Relaxed structures: Fm-3m LiF(100) on P63mc BeO(10-10)

3 cells of LiF(100) on 2 of BeO(10-10), with [011] along [1-210]; the film is strained by +3.8% and −4.1% in the plane and +0.1% along its normal. The learned potential PET-MAD placed the film on the substrate, for up to three pairs of terminations. DFT then relaxed up to 6 Å on each side of the interface, with the rest of the substrate held and the rest of the film rigid, and the same atoms of each slab alone.

The interface (28 Be, 27 F, 27 Li and 28 O atoms), relaxed in r2SCAN+rVV10:
110
Lattice="2.6887 0 0 0 8.7324 0 0 0 46.08" pbc="T T F"
O 2.688 2.743 6.566
O 2.688 7.109 6.566
Be 2.687 4.226 6.788
Be 2.687 8.592 6.788
Be 1.344 2.197 7.2
Be 1.344 6.563 7.2
O 1.342 0.538 7.266
O 1.342 4.905 7.266
O 1.343 2.722 8.858
Be 1.344 4.351 8.889
O 1.343 7.088 8.858
Be 1.344 8.717 8.889
O 0 0.537 9.617
Be 2.688 2.193 9.61
O 0 4.903 9.617
Be 2.688 6.559 9.61
Be 0 0 11.171
O 0 2.716 11.171
Be 0 4.366 11.171
O 0 7.082 11.171
O 1.344 0.533 11.947
Be 1.344 2.183 11.947
O 1.344 4.899 11.947
Be 1.344 6.549 11.947
Be 1.344 0 13.5
O 1.344 2.716 13.5
Be 1.344 4.366 13.5
O 1.344 7.082 13.5
O 0 0.533 14.276
Be 0 2.183 14.276
O 0 4.899 14.276
Be 0 6.549 14.276
Be 0 0 15.828
O 0 2.716 15.828
Be 0 4.366 15.828
O 0 7.082 15.828
O 1.344 0.533 16.604
Be 1.344 2.183 16.604
O 1.344 4.899 16.604
Be 1.344 6.549 16.604
O 1.345 2.72 18.155
Be 1.345 4.393 18.171
O 1.345 7.081 18.163
Be 1.345 8.721 18.157
O 0 0.539 18.918
Be 0.001 2.173 18.868
O 0 4.898 18.933
Be 0 6.543 18.952
O 0 2.713 20.499
O 0 7.086 20.51
Be 0.001 8.707 20.524
Be 0.001 4.415 20.558
Be 1.345 2.041 20.938
O 1.345 0.554 21.218
O 1.345 4.913 21.244
Be 1.344 6.506 21.263
F 1.343 6.902 22.819
Li 1.351 0.004 23.106
Li 1.352 5.016 23.2
F 0.007 1.144 23.702
F 0.008 3.84 23.689
Li 1.353 2.498 23.885
F 1.354 5.454 25.57
Li 0.011 6.876 25.649
F 1.354 8.28 25.612
Li 0.01 0.97 25.652
F 1.354 2.503 25.717
Li 0.01 4.019 25.652
F 0.01 1.026 27.632
Li 1.355 2.5 27.628
F 0.01 3.984 27.625
Li 1.355 5.422 27.625
F 0.01 6.863 27.625
Li 1.355 8.316 27.626
Li 0.011 1.047 29.614
F 1.355 2.503 29.614
Li 0.011 3.958 29.614
F 1.355 5.414 29.614
Li 0.011 6.869 29.614
F 1.355 8.324 29.614
F 0.011 1.047 31.6
Li 1.355 2.503 31.6
F 0.011 3.958 31.6
Li 1.355 5.414 31.6
F 0.011 6.869 31.6
Li 1.355 8.324 31.6
Li 0.011 1.047 33.586
F 1.355 2.503 33.586
Li 0.011 3.958 33.586
F 1.355 5.414 33.586
Li 0.011 6.869 33.586
F 1.355 8.324 33.586
F 0.011 1.047 35.572
Li 1.355 2.503 35.572
F 0.011 3.958 35.572
Li 1.355 5.414 35.572
F 0.011 6.869 35.572
Li 1.355 8.324 35.572
Li 0.016 1.049 37.568
F 1.358 2.502 37.56
Li 0.016 3.96 37.568
F 1.358 5.413 37.56
Li 0.016 6.871 37.568
F 1.358 8.324 37.56
Li 1.358 2.501 39.501
Li 1.358 5.412 39.501
Li 1.358 8.323 39.501
F 0.015 1.047 39.584
F 0.015 3.958 39.584
F 0.015 6.869 39.584

The strained slab of Fm-3m LiF(100) alone (27 F and 27 Li atoms), relaxed in r2SCAN+rVV10:
54
Lattice="2.6887 0 0 0 8.7324 0 0 0 30.24" pbc="T T F"
F 0.016 1.056 7.149
F 0.016 3.967 7.149
F 0.016 6.878 7.149
Li 1.36 2.511 7.208
Li 1.36 5.422 7.208
Li 1.36 8.333 7.208
Li 0.015 1.056 9.15
Li 0.015 3.967 9.15
Li 0.015 6.878 9.15
F 1.36 2.512 9.161
F 1.36 5.423 9.161
F 1.36 8.334 9.161
F 0.015 1.057 11.147
Li 1.358 2.512 11.147
F 0.015 3.968 11.147
Li 1.358 5.423 11.147
F 0.015 6.879 11.147
Li 1.358 8.334 11.147
Li 0.013 1.058 13.135
F 1.358 2.513 13.135
Li 0.013 3.969 13.135
F 1.358 5.424 13.135
Li 0.013 6.879 13.135
F 1.358 8.335 13.135
F 0.013 1.058 15.122
Li 1.358 2.513 15.122
F 0.013 3.969 15.122
Li 1.358 5.424 15.122
F 0.013 6.879 15.122
Li 1.358 8.335 15.122
Li 0.013 1.058 17.108
F 1.358 2.513 17.108
Li 0.013 3.969 17.108
F 1.358 5.424 17.108
Li 0.013 6.879 17.108
F 1.358 8.335 17.108
F 0.013 1.058 19.094
Li 1.358 2.513 19.094
F 0.013 3.969 19.094
Li 1.358 5.424 19.094
F 0.013 6.879 19.094
Li 1.358 8.335 19.094
Li 0.019 1.06 21.089
F 1.361 2.512 21.081
Li 0.019 3.971 21.089
F 1.361 5.423 21.081
Li 0.019 6.881 21.089
F 1.361 8.334 21.081
Li 1.36 2.512 23.023
Li 1.36 5.422 23.023
Li 1.36 8.333 23.023
F 0.018 1.057 23.105
F 0.018 3.968 23.105
F 0.018 6.879 23.105
